Relaxed point defects in RhAs2 (P21/c)

Each is one defect in a periodic cell, named by the atoms that it adds and removes. Nearby atoms may have rearranged, and its site needn't be the most stable one. Unless it was free, the lattice is the bulk crystal's, which may come from another functional.

One As vacancy (As47Rh24), relaxed in r2SCAN+rVV10:
71
Lattice="0.9614 0 11.2322 8.629 -6.089 -5.5841 19.1808 0 11.2963" pbc="T T T"
Rh 9.469 -6.083 -4.399
As 13.59 -5.305 -0.982
As 7.832 -2.271 0.765
Rh 12.983 -6.086 1.234
Rh 19.009 -6.013 1.258
Rh 10.027 -3.034 1.679
As 6.247 -3.833 1.812
As 12.32 -3.826 1.854
As 9.112 -5.3 2.107
As 15.183 -5.315 2.124
As 6.555 -0.789 3.567
As 9.486 -2.262 3.937
Rh 5.641 -3.054 4.013
Rh 11.796 -3.081 4.044
Rh 2.676 -0.006 4.438
As 11.048 -5.311 4.633
As 17.119 -5.31 4.66
As 23.185 -5.306 4.677
As 7.857 -3.813 4.92
As 13.931 -3.832 4.914
As 5.278 -2.266 6.362
As 17.404 -2.256 6.405
As 2.061 -0.781 6.643
As 8.124 -0.778 6.666
Rh 22.585 -6.076 6.889
Rh 13.554 -3.077 7.217
As 9.901 -3.665 7.346
Rh 7.489 -3.036 7.269
Rh 19.605 -3.038 7.303
As 15.808 -3.83 7.439
As 21.905 -3.825 7.468
As 12.631 -5.315 7.725
As 18.707 -5.313 7.757
As 24.8 -5.295 7.773
As 3.993 -0.785 9.17
As 10.062 -0.769 9.183
As 16.133 -0.777 9.208
As 12.9 -2.266 9.431
As 6.881 -2.264 9.469
As 19.006 -2.254 9.51
Rh 9.168 -3.048 9.629
Rh 15.224 -3.047 9.647
Rh 21.303 -3.049 9.673
Rh 24.42 -6.082 10.121
Rh 6.201 -0.012 10.064
Rh 12.265 -0.009 10.087
As 20.62 -5.291 10.28
As 26.707 -5.291 10.285
As 11.363 -3.82 10.528
As 17.421 -3.816 10.548
As 23.511 -3.821 10.571
As 14.856 -2.25 12.015
As 20.948 -2.267 12.02
As 5.585 -0.792 12.271
As 11.667 -0.787 12.302
As 17.74 -0.776 12.319
Rh 7.875 -0.004 12.447
Rh 26.083 -6.082 12.504
Rh 17.057 -3.045 12.9
Rh 23.132 -3.048 12.926
As 19.359 -3.814 13.084
As 22.211 -5.312 13.375
As 13.585 -0.784 14.85
As 19.65 -0.767 14.829
As 16.468 -2.25 15.113
As 22.532 -2.261 15.139
Rh 18.755 -3.055 15.29
Rh 9.706 0 15.699
As 20.957 -3.826 16.191
As 15.135 -0.808 17.879
Rh 19.299 0 21.341
